Relaxed structures: Fm-3m YN(100) on P4/nmm SnO(001)

5 cells of YN(100) on 4 of SnO(001), with [031] along [100]; the film is strained by −1.7% and −1.7% in the plane and +0.9% along its normal. The learned potential PET-MAD placed the film on the substrate, for up to three pairs of terminations. DFT then relaxed up to 6 Å on each side of the interface, with the rest of the substrate held and the rest of the film rigid, and the same atoms of each slab alone.

The interface (50 N, 40 O, 40 Sn and 50 Y atoms), relaxed in r2SCAN+rVV10:
180
Lattice="7.5945 0 0 0 7.5945 0 0 0 60.48" pbc="T T F"
Sn 3.792 1.901 6.682
Sn 7.59 1.901 6.682
Sn 3.792 5.698 6.682
Sn 7.59 5.698 6.682
O 3.792 0.004 7.844
O 7.589 0.004 7.844
O 1.893 1.902 7.845
O 5.69 1.902 7.845
O 3.792 3.801 7.844
O 7.589 3.801 7.844
O 1.893 5.699 7.845
O 5.69 5.699 7.845
Sn 1.894 0.003 8.997
Sn 5.692 0.003 8.997
Sn 1.894 3.801 8.997
Sn 5.692 3.801 8.997
Sn 0 1.899 11.588
Sn 3.797 1.899 11.588
Sn 0 5.696 11.588
Sn 3.797 5.696 11.588
O 0 0 12.74
O 3.797 0 12.74
O 1.899 1.899 12.74
O 5.696 1.899 12.74
O 0 3.797 12.74
O 3.797 3.797 12.74
O 1.899 5.696 12.74
O 5.696 5.696 12.74
Sn 1.899 0 13.892
Sn 5.696 0 13.892
Sn 1.899 3.797 13.892
Sn 5.696 3.797 13.892
Sn 0 1.899 16.359
Sn 3.797 1.899 16.359
Sn 0 5.696 16.359
Sn 3.797 5.696 16.359
O 0 0 17.511
O 3.797 0 17.511
O 1.899 1.899 17.511
O 5.696 1.899 17.511
O 0 3.797 17.511
O 3.797 3.797 17.511
O 1.899 5.696 17.511
O 5.696 5.696 17.511
Sn 1.899 0 18.662
Sn 5.696 0 18.662
Sn 1.899 3.797 18.662
Sn 5.696 3.797 18.662
Sn 0 1.899 21.13
Sn 3.797 1.899 21.13
Sn 0 5.696 21.13
Sn 3.797 5.696 21.13
O 0 0 22.281
O 3.797 0 22.281
O 1.899 1.899 22.281
O 5.696 1.899 22.281
O 0 3.797 22.281
O 3.797 3.797 22.281
O 1.899 5.696 22.281
O 5.696 5.696 22.281
Sn 1.899 0 23.433
Sn 5.696 0 23.433
Sn 1.899 3.797 23.433
Sn 5.696 3.797 23.433
Sn 0.004 1.895 25.925
Sn 3.801 1.893 25.968
Sn 0.003 5.691 25.969
Sn 3.8 5.69 26.01
O 0.028 0.003 27.084
O 1.896 1.917 27.085
O 5.707 1.869 27.084
O 7.577 3.786 27.086
O 3.82 0 27.16
O 3.783 3.787 27.16
O 1.896 5.71 27.16
O 5.703 5.67 27.16
Sn 1.896 0.04 28.273
Sn 5.745 0 28.273
Sn 5.707 3.746 28.272
Sn 1.859 3.787 28.273
Y 2.303 1.105 31.65
Y 5.341 2.653 31.65
Y 0.799 4.158 31.65
N 4.56 0.365 31.736
N 0.024 1.879 31.711
N 3.083 3.393 31.735
N 6.106 4.939 31.736
Y 3.822 5.677 31.704
N 1.539 6.415 31.736
Y 6.845 7.196 31.651
Y 4.584 0.367 34.087
N 2.299 1.118 34.074
Y 0.025 1.879 34.078
N 5.345 2.64 34.074
Y 3.06 3.391 34.087
N 0.786 4.154 34.074
Y 6.107 4.915 34.087
N 3.822 5.676 34.067
Y 1.537 6.438 34.087
N 6.858 7.199 34.074
N 4.582 0.36 36.552
Y 2.303 1.12 36.552
N 0.025 1.879 36.552
Y 5.341 2.639 36.552
N 3.063 3.398 36.552
Y 0.784 4.158 36.552
N 6.1 4.917 36.552
Y 3.822 5.677 36.552
N 1.544 6.436 36.552
Y 6.86 7.195 36.552
Y 4.582 0.36 39.018
N 2.303 1.12 39.018
Y 0.025 1.879 39.018
N 5.341 2.639 39.018
Y 3.063 3.398 39.018
N 0.784 4.158 39.018
Y 6.1 4.917 39.018
N 3.822 5.677 39.018
Y 1.544 6.436 39.018
N 6.86 7.195 39.018
N 4.582 0.36 41.484
Y 2.303 1.12 41.484
N 0.025 1.879 41.484
Y 5.341 2.639 41.484
N 3.063 3.398 41.484
Y 0.784 4.158 41.484
N 6.1 4.917 41.484
Y 3.822 5.677 41.484
N 1.544 6.436 41.484
Y 6.86 7.195 41.484
Y 4.582 0.36 43.949
N 2.303 1.12 43.949
Y 0.025 1.879 43.949
N 5.341 2.639 43.949
Y 3.063 3.398 43.949
N 0.784 4.158 43.949
Y 6.1 4.917 43.949
N 3.822 5.677 43.949
Y 1.544 6.436 43.949
N 6.86 7.195 43.949
N 4.582 0.36 46.415
Y 2.303 1.12 46.415
N 0.025 1.879 46.415
Y 5.341 2.639 46.415
N 3.063 3.398 46.415
Y 0.784 4.158 46.415
N 6.1 4.917 46.415
Y 3.822 5.677 46.415
N 1.544 6.436 46.415
Y 6.86 7.195 46.415
Y 4.582 0.36 48.881
N 2.303 1.12 48.881
Y 0.025 1.879 48.881
N 5.341 2.639 48.881
Y 3.063 3.398 48.881
N 0.784 4.158 48.881
Y 6.1 4.917 48.881
N 3.822 5.677 48.881
Y 1.544 6.436 48.881
N 6.86 7.195 48.881
N 4.58 0.359 51.367
Y 2.305 1.118 51.351
N 0.023 1.878 51.367
Y 5.342 2.637 51.351
N 3.061 3.397 51.367
Y 0.786 4.156 51.351
N 6.099 4.916 51.367
Y 3.824 5.675 51.351
N 1.542 6.435 51.367
Y 6.861 7.194 51.351
N 2.301 1.116 53.712
N 5.339 2.635 53.712
N 0.782 4.154 53.712
N 3.82 5.673 53.712
N 6.858 7.192 53.712
Y 4.581 0.356 53.759
Y 0.024 1.875 53.759
Y 3.062 3.394 53.759
Y 6.1 4.913 53.759
Y 1.543 6.432 53.759

The strained slab of Fm-3m YN(100) alone (50 N and 50 Y atoms), relaxed in r2SCAN+rVV10:
100
Lattice="7.5945 0 0 0 7.5945 0 0 0 35.84" pbc="T T F"
N 4.582 0.358 6.925
Y 2.307 1.115 6.877
N 0.025 1.877 6.925
Y 5.345 2.635 6.876
N 3.062 3.396 6.924
Y 0.788 4.154 6.876
N 6.101 4.914 6.924
Y 3.825 5.672 6.877
N 1.544 6.433 6.925
Y 6.863 7.191 6.877
Y 4.585 0.358 9.286
N 2.306 1.12 9.269
Y 0.029 1.877 9.285
N 5.343 2.639 9.269
Y 3.066 3.395 9.285
N 0.787 4.158 9.27
Y 6.104 4.914 9.286
N 3.825 5.677 9.269
Y 1.548 6.433 9.286
N 6.863 7.196 9.269
N 4.585 0.361 11.757
Y 2.307 1.12 11.757
N 0.029 1.88 11.757
Y 5.345 2.639 11.757
N 3.066 3.398 11.757
Y 0.788 4.158 11.757
N 6.104 4.917 11.757
Y 3.826 5.677 11.757
N 1.547 6.436 11.757
Y 6.864 7.196 11.757
Y 4.585 0.361 14.223
N 2.307 1.12 14.223
Y 0.029 1.88 14.223
N 5.345 2.639 14.223
Y 3.066 3.398 14.223
N 0.788 4.158 14.223
Y 6.104 4.917 14.223
N 3.826 5.677 14.223
Y 1.547 6.436 14.223
N 6.864 7.196 14.223
N 4.585 0.361 16.689
Y 2.307 1.12 16.689
N 0.029 1.88 16.689
Y 5.345 2.639 16.689
N 3.066 3.398 16.689
Y 0.788 4.158 16.689
N 6.104 4.917 16.689
Y 3.826 5.677 16.689
N 1.547 6.436 16.689
Y 6.864 7.196 16.689
Y 4.585 0.361 19.155
N 2.307 1.12 19.155
Y 0.029 1.88 19.155
N 5.345 2.639 19.155
Y 3.066 3.398 19.155
N 0.788 4.158 19.155
Y 6.104 4.917 19.155
N 3.826 5.677 19.155
Y 1.547 6.436 19.155
N 6.864 7.196 19.155
N 4.585 0.361 21.62
Y 2.307 1.12 21.62
N 0.029 1.88 21.62
Y 5.345 2.639 21.62
N 3.066 3.398 21.62
Y 0.788 4.158 21.62
N 6.104 4.917 21.62
Y 3.826 5.677 21.62
N 1.547 6.436 21.62
Y 6.864 7.196 21.62
Y 4.585 0.361 24.086
N 2.307 1.12 24.086
Y 0.029 1.88 24.086
N 5.345 2.639 24.086
Y 3.066 3.398 24.086
N 0.788 4.158 24.086
Y 6.104 4.917 24.086
N 3.826 5.677 24.086
Y 1.547 6.436 24.086
N 6.864 7.196 24.086
N 4.583 0.36 26.572
Y 2.308 1.119 26.556
N 0.026 1.879 26.572
Y 5.346 2.637 26.556
N 3.064 3.398 26.572
Y 0.789 4.156 26.556
N 6.102 4.916 26.572
Y 3.827 5.675 26.556
N 1.545 6.435 26.572
Y 6.865 7.194 26.556
N 2.305 1.116 28.917
N 5.343 2.635 28.917
N 0.786 4.154 28.917
N 3.824 5.673 28.917
N 6.862 7.192 28.917
Y 4.584 0.357 28.964
Y 0.028 1.875 28.964
Y 3.066 3.394 28.964
Y 6.103 4.913 28.964
Y 1.547 6.432 28.964
